Relaxed structures: P63/mmc Be(0001) on I-42d ZnCN2(110)

22 cells of Be(0001) on 3 of ZnCN2(110), with [1-870] along [1-13]; the film is strained by +4.5% and −1.4% in the plane and −0.1% along its normal. The learned potential PET-MAD placed the film on the substrate, for up to three pairs of terminations. DFT then relaxed up to 6 Å on each side of the interface, with the rest of the substrate held and the rest of the film rigid, and the same atoms of each slab alone.

The interface (Be132C36N72Zn36), relaxed in r2SCAN+rVV10:
276
Lattice="8.1738 6.1467 0 -8.1738 6.1467 0 0 0 40.96" pbc="T T F"
N -1.748 1.429 6.612
N -4.473 7.576 6.612
N 0.976 7.576 6.612
C -0.652 1.826 6.839
C -3.377 7.973 6.839
C 2.072 7.973 6.839
N 0.507 2.255 7.047
N -2.217 8.402 7.047
N 3.232 8.402 7.047
Zn -4.847 4.112 7.428
Zn 0.602 4.112 7.428
N -6.383 5.273 7.363
N -0.934 5.273 7.363
N 4.515 5.273 7.363
Zn -2.123 10.259 7.428
Zn -6.132 7.299 7.487
Zn -0.683 7.299 7.487
Zn 4.766 7.299 7.487
C -2.055 4.938 7.717
C 3.395 4.937 7.717
C 0.67 11.084 7.717
N -3.16 4.678 8.153
N 2.289 4.678 8.153
N -0.436 10.825 8.153
N -5.931 7.565 9.542
N -0.481 7.565 9.542
N 4.968 7.565 9.542
C -4.813 7.284 9.937
C 0.636 7.284 9.937
C 6.085 7.284 9.937
Zn -3.405 4.971 10.137
Zn 2.045 4.971 10.137
Zn -0.68 11.118 10.137
N -0.967 0.795 10.291
N -3.692 6.941 10.291
N 1.757 6.941 10.291
N -5.021 3.847 10.386
N 0.428 3.847 10.386
N -2.296 9.993 10.386
Zn 0.665 1.841 10.629
Zn -2.06 7.987 10.629
Zn 3.389 7.987 10.629
C -0.679 4.223 10.746
C 4.77 4.223 10.746
C 2.046 10.37 10.746
N -1.782 4.548 11.149
N 3.667 4.548 11.149
N 0.943 10.694 11.149
N 0.929 1.614 12.617
N -1.796 7.761 12.617
N 3.654 7.761 12.617
C 2.043 1.948 13.002
C -0.681 8.095 13.002
C 4.768 8.095 13.002
Zn -2.043 4.331 13.135
Zn 3.406 4.331 13.135
Zn 0.681 10.477 13.135
N -2.291 2.333 13.336
N -5.016 8.48 13.336
N 0.433 8.48 13.336
N -3.654 5.407 13.492
N 1.796 5.407 13.492
N -0.929 11.553 13.492
Zn -0.681 1.258 13.693
Zn -3.406 7.404 13.693
Zn 2.043 7.404 13.693
C -4.768 5.022 13.825
C 0.681 5.022 13.825
C 6.13 5.022 13.825
N -5.883 4.688 14.21
N -0.433 4.688 14.21
N 5.016 4.688 14.21
N -0.433 1.459 15.69
N -3.158 7.606 15.69
N 2.291 7.606 15.69
C 0.681 1.125 16.076
C -2.043 7.272 16.076
C 3.406 7.272 16.076
Zn -6.13 4.889 16.208
Zn -0.681 4.889 16.208
Zn 4.768 4.889 16.208
N -6.378 6.887 16.409
N -0.929 6.887 16.409
N 4.52 6.887 16.409
N -2.291 3.813 16.565
N 3.158 3.813 16.565
N 0.433 9.96 16.565
Zn -2.043 1.816 16.766
Zn -4.768 7.963 16.766
Zn 0.681 7.962 16.766
C -3.406 4.198 16.899
C 2.043 4.198 16.899
C -0.681 10.345 16.899
N -4.52 4.532 17.284
N 0.929 4.532 17.284
N -1.796 10.679 17.284
N -1.8 1.609 18.779
N -4.511 7.754 18.774
N 0.925 7.755 18.776
C -0.677 1.937 19.144
C -3.387 8.072 19.143
C 2.045 8.078 19.151
Zn -4.791 4.308 19.256
Zn 0.676 4.315 19.265
Zn -2.03 10.436 19.265
N 0.443 2.319 19.452
N -2.265 8.447 19.455
N 3.161 8.462 19.474
N -6.378 5.428 19.595
N -0.904 5.418 19.666
N 4.578 5.415 19.689
C -2.025 5.003 19.928
C 3.451 5.004 19.944
Zn -6.119 7.429 19.889
Zn -0.659 7.416 19.927
Zn 4.77 7.424 19.893
C 0.711 11.155 19.954
N -3.14 4.627 20.257
N 2.333 4.636 20.267
N -0.384 10.76 20.344
N -5.814 7.604 21.888
N -0.291 7.617 21.926
N 5.09 7.623 21.919
C -4.654 7.285 22.147
Zn 1.984 4.819 22.248
Zn -3.508 4.881 22.208
C 0.857 7.264 22.187
C 6.248 7.308 22.185
Zn -0.977 11.112 22.184
N -0.782 0.771 22.413
N 0.322 3.764 22.43
N -5.369 4.15 22.367
N -3.511 6.901 22.365
N 1.992 6.85 22.401
N -2.393 9.819 22.391
C 4.66 3.953 22.772
C -0.797 4.085 22.779
Zn 0.846 1.866 23.173
N -1.911 4.328 23.243
Zn -1.877 7.872 23.184
C 1.986 10.476 23.205
N 3.555 4.146 23.279
Zn 3.646 7.612 23.314
N 1.23 10.615 24.223
Be -2.302 4.347 24.929
Be 3.576 3.821 25.01
Be -0.121 11.022 25.174
Be 0.673 1.094 25.448
Be 1.298 3.24 25.436
Be -6.004 5.518 25.351
Be -3.839 5.998 25.392
Be 4.392 6.075 25.396
Be -1.577 6.617 25.406
Be 6.583 6.564 25.359
Be 0.624 7.12 25.395
Be -5.315 7.671 25.356
Be -3.099 8.203 25.407
Be 5.088 8.217 25.365
Be -0.954 8.736 25.414
Be 1.354 9.288 25.363
Be -2.277 10.545 25.417
Be -0.847 2.598 25.46
Be -4.444 3.794 25.466
Be -0.046 4.978 25.473
Be 2.057 5.484 25.468
Be 2.87 7.684 25.462
Be 2.674 2.836 27.111
Be 3.44 5.103 27.115
Be -2.52 5.612 27.121
Be 7.903 6.175 27.11
Be -3.209 9.558 27.136
Be -1 10.124 27.144
Be -1.765 1.685 27.211
Be 0.46 2.285 27.234
Be -3.221 3.389 27.176
Be -0.997 3.966 27.151
Be -4.741 5.056 27.206
Be 5.669 5.645 27.213
Be -0.289 6.22 27.212
Be -6.238 6.747 27.179
Be 1.921 6.779 27.216
Be -4.018 7.282 27.192
Be 4.169 7.336 27.215
Be -1.795 7.856 27.225
Be 0.427 8.443 27.18
Be 2.71 9.024 27.172
Be 1.218 10.665 27.242
Be 1.2 4.534 27.255
Be 3.621 3.788 28.927
Be -2.321 4.347 28.947
Be 0.648 0.977 28.983
Be -0.842 2.659 28.99
Be 1.388 3.227 28.993
Be -4.551 3.78 29.006
Be -0.087 4.906 29.006
Be -6.028 5.455 28.992
Be 2.137 5.471 28.992
Be -3.806 6.011 29.002
Be 4.376 6.018 28.98
Be -1.596 6.569 28.987
Be 6.6 6.568 28.999
Be 0.635 7.144 28.993
Be -5.304 7.69 28.981
Be 2.891 7.702 28.999
Be 5.112 8.248 28.987
Be -3.078 8.251 28.98
Be -0.851 8.825 28.979
Be 1.392 9.364 28.991
Be -2.317 10.488 29.001
Be -0.09 11.041 28.968
Be -1.767 1.732 30.793
Be 0.463 2.29 30.793
Be 2.692 2.849 30.793
Be -3.253 3.408 30.793
Be -1.024 3.967 30.793
Be 1.206 4.525 30.793
Be -4.739 5.084 30.793
Be 3.435 5.084 30.793
Be -2.51 5.643 30.793
Be 5.664 5.643 30.793
Be -0.28 6.202 30.793
Be 7.893 6.202 30.793
Be -6.225 6.761 30.793
Be 1.949 6.761 30.793
Be -3.996 7.319 30.793
Be 4.178 7.319 30.793
Be -1.767 7.878 30.793
Be 0.463 8.437 30.793
Be 2.692 8.996 30.793
Be -3.253 9.555 30.793
Be -1.024 10.113 30.793
Be 1.206 10.672 30.793
Be 0.664 0.979 32.575
Be -0.823 2.655 32.575
Be 1.407 3.214 32.575
Be -4.538 3.773 32.575
Be 3.636 3.773 32.575
Be -2.309 4.332 32.575
Be -0.08 4.89 32.575
Be -6.024 5.449 32.575
Be 2.15 5.449 32.575
Be -3.795 6.008 32.575
Be 4.379 6.008 32.575
Be -1.566 6.567 32.575
Be 6.608 6.567 32.575
Be 0.664 7.125 32.575
Be -5.281 7.684 32.575
Be 2.893 7.684 32.575
Be -3.052 8.243 32.575
Be 5.122 8.243 32.575
Be -0.823 8.802 32.575
Be 1.407 9.361 32.575
Be -2.309 10.478 32.575
Be -0.08 11.037 32.575
Be -1.774 1.726 34.397
Be 0.456 2.284 34.397
Be 2.685 2.843 34.397
Be -3.26 3.402 34.397
Be -1.03 3.961 34.397
Be 1.199 4.52 34.397
Be -4.746 5.078 34.397
Be 3.428 5.078 34.397
Be -2.517 5.637 34.397
Be 5.657 5.637 34.397
Be -0.287 6.196 34.397
Be 7.886 6.196 34.397
Be -6.232 6.755 34.397
Be 1.942 6.755 34.397
Be -4.003 7.314 34.397
Be 4.171 7.313 34.397
Be -1.773 7.872 34.397
Be 0.456 8.431 34.397
Be 2.685 8.99 34.397
Be -3.26 9.549 34.397
Be -1.03 10.107 34.397
Be 1.199 10.666 34.397

The strained slab of P63/mmc Be(0001) alone (Be132), relaxed in r2SCAN+rVV10:
132
Lattice="8.1738 6.1467 0 -8.1738 6.1467 0 0 0 22.4" pbc="T T F"
Be 0.63 0.99 6.661
Be -0.856 2.666 6.661
Be 1.373 3.225 6.661
Be -4.571 3.784 6.661
Be 3.603 3.784 6.661
Be -2.342 4.343 6.661
Be -0.113 4.901 6.661
Be -6.057 5.46 6.661
Be 2.116 5.46 6.661
Be -3.828 6.019 6.661
Be 4.346 6.019 6.661
Be -1.599 6.578 6.661
Be 6.575 6.578 6.661
Be 0.63 7.136 6.661
Be -5.314 7.695 6.661
Be 2.859 7.695 6.661
Be -3.085 8.254 6.661
Be 5.089 8.254 6.661
Be -0.856 8.813 6.661
Be 1.373 9.372 6.661
Be -2.342 10.489 6.661
Be -0.113 11.048 6.661
Be -1.777 1.732 8.482
Be 0.452 2.29 8.482
Be 2.681 2.849 8.482
Be -3.264 3.408 8.482
Be -1.034 3.967 8.482
Be 1.195 4.526 8.482
Be -4.75 5.084 8.482
Be 3.424 5.084 8.482
Be -2.52 5.643 8.482
Be 5.653 5.643 8.482
Be -0.291 6.202 8.482
Be 7.883 6.202 8.482
Be -6.236 6.761 8.482
Be 1.938 6.761 8.482
Be -4.007 7.319 8.482
Be 4.167 7.319 8.482
Be -1.777 7.878 8.482
Be 0.452 8.437 8.482
Be 2.681 8.996 8.482
Be -3.264 9.555 8.482
Be -1.034 10.113 8.482
Be 1.195 10.672 8.482
Be 0.627 0.993 10.283
Be -0.86 2.67 10.283
Be 1.37 3.229 10.283
Be -4.575 3.787 10.283
Be 3.599 3.787 10.283
Be -2.346 4.346 10.283
Be -0.117 4.905 10.283
Be -6.061 5.464 10.283
Be 2.113 5.464 10.283
Be -3.832 6.023 10.283
Be 4.342 6.023 10.283
Be -1.603 6.581 10.283
Be 6.571 6.581 10.283
Be 0.627 7.14 10.283
Be -5.318 7.699 10.283
Be 2.856 7.699 10.283
Be -3.089 8.258 10.283
Be 5.085 8.258 10.283
Be -0.86 8.816 10.283
Be 1.37 9.375 10.283
Be -2.346 10.493 10.283
Be -0.117 11.052 10.283
Be -1.784 1.739 12.089
Be 0.445 2.297 12.089
Be 2.674 2.856 12.089
Be -3.27 3.415 12.089
Be -1.041 3.974 12.089
Be 1.188 4.533 12.089
Be -4.756 5.091 12.089
Be 3.417 5.091 12.089
Be -2.527 5.65 12.089
Be 5.647 5.65 12.089
Be -0.298 6.209 12.089
Be 7.876 6.209 12.089
Be -6.243 6.768 12.089
Be 1.931 6.768 12.089
Be -4.013 7.326 12.089
Be 4.16 7.326 12.089
Be -1.784 7.885 12.089
Be 0.445 8.444 12.089
Be 2.674 9.003 12.089
Be -3.27 9.562 12.089
Be -1.041 10.12 12.089
Be 1.188 10.679 12.089
Be 0.646 0.986 13.871
Be -0.84 2.662 13.871
Be 1.389 3.221 13.871
Be -4.556 3.78 13.871
Be 3.618 3.78 13.871
Be -2.326 4.339 13.871
Be -0.097 4.897 13.871
Be -6.042 5.456 13.871
Be 2.132 5.456 13.871
Be -3.812 6.015 13.871
Be 4.361 6.015 13.871
Be -1.583 6.574 13.871
Be 6.591 6.574 13.871
Be 0.646 7.133 13.871
Be -5.298 7.691 13.871
Be 2.875 7.691 13.871
Be -3.069 8.25 13.871
Be 5.104 8.25 13.871
Be -0.84 8.809 13.871
Be 1.389 9.368 13.871
Be -2.326 10.485 13.871
Be -0.097 11.044 13.871
Be -1.791 1.733 15.693
Be 0.438 2.292 15.693
Be 2.667 2.85 15.693
Be -3.277 3.409 15.693
Be -1.048 3.968 15.693
Be 1.181 4.527 15.693
Be -4.763 5.085 15.693
Be 3.41 5.085 15.693
Be -2.534 5.644 15.693
Be 5.64 5.644 15.693
Be -0.305 6.203 15.693
Be 7.869 6.203 15.693
Be -6.249 6.762 15.693
Be 1.924 6.762 15.693
Be -4.02 7.321 15.693
Be 4.154 7.321 15.693
Be -1.791 7.879 15.693
Be 0.438 8.438 15.693
Be 2.667 8.997 15.693
Be -3.277 9.556 15.693
Be -1.048 10.115 15.693
Be 1.181 10.673 15.693
